Relaxed structures: Ni7Pd2

In Ni7Pd2, every Ni atom was replaced by Co, Cu or Pt. Each began in the structure of Ni7Pd2, and the atoms and the lattice relaxed within its symmetry.

Ni7Pd2 (P-31m), spin-polarized, relaxed in r2SCAN (VASP):
{"group": "P-31m", "cell": {"a": 4.44, "c": 6.174}, "sites": [["Ni", "1a", 0, 0, 0], ["Ni", "6k", 0, 0.3285, 0.3439], ["Pd", "2c", "1/3", "2/3", 0]]}

Co7Pd2 (P-31m), spin-polarized, relaxed in PBEsol (Quantum ESPRESSO):
{"group": "P-31m", "cell": {"a": 4.407, "c": 6.151}, "sites": [["Co", "1a", 0, 0, 0], ["Co", "6k", 0, 0.3264, 0.345], ["Pd", "2c", "1/3", "2/3", 0]]}

Cu7Pd2 (P-31m), relaxed in PBEsol (Quantum ESPRESSO):
{"group": "P-31m", "cell": {"a": 4.498, "c": 6.24}, "sites": [["Cu", "1a", 0, 0, 0], ["Cu", "6k", 0, 0.3297, 0.3402], ["Pd", "2c", "1/3", "2/3", 0]]}

Pt7Pd2 (P-31m), relaxed in PBEsol (Quantum ESPRESSO):
{"group": "P-31m", "cell": {"a": 4.778, "c": 6.766}, "sites": [["Pd", "2c", "1/3", "2/3", 0], ["Pt", "1a", 0, 0, 0], ["Pt", "6k", 0, 0.3329, 0.3318]]}

Cu7Pd2 (P-31m), held on the lattice of Ni7Pd2, relaxed in r2SCAN (VASP):
{"group": "P-31m", "cell": {"a": 4.44, "c": 6.175}, "sites": [["Cu", "1a", 0, 0, 0], ["Cu", "6k", 0, 0.3295, 0.3406], ["Pd", "2c", "1/3", "2/3", 0]]}

Cu7Pd2 (P-31m), held on the lattice of Ni7Pd2, relaxed in PBEsol (Quantum ESPRESSO):
{"group": "P-31m", "cell": {"a": 4.409, "c": 6.136}, "sites": [["Cu", "1a", 0, 0, 0], ["Cu", "6k", 0, 0.3296, 0.3405], ["Pd", "2c", "1/3", "2/3", 0]]}
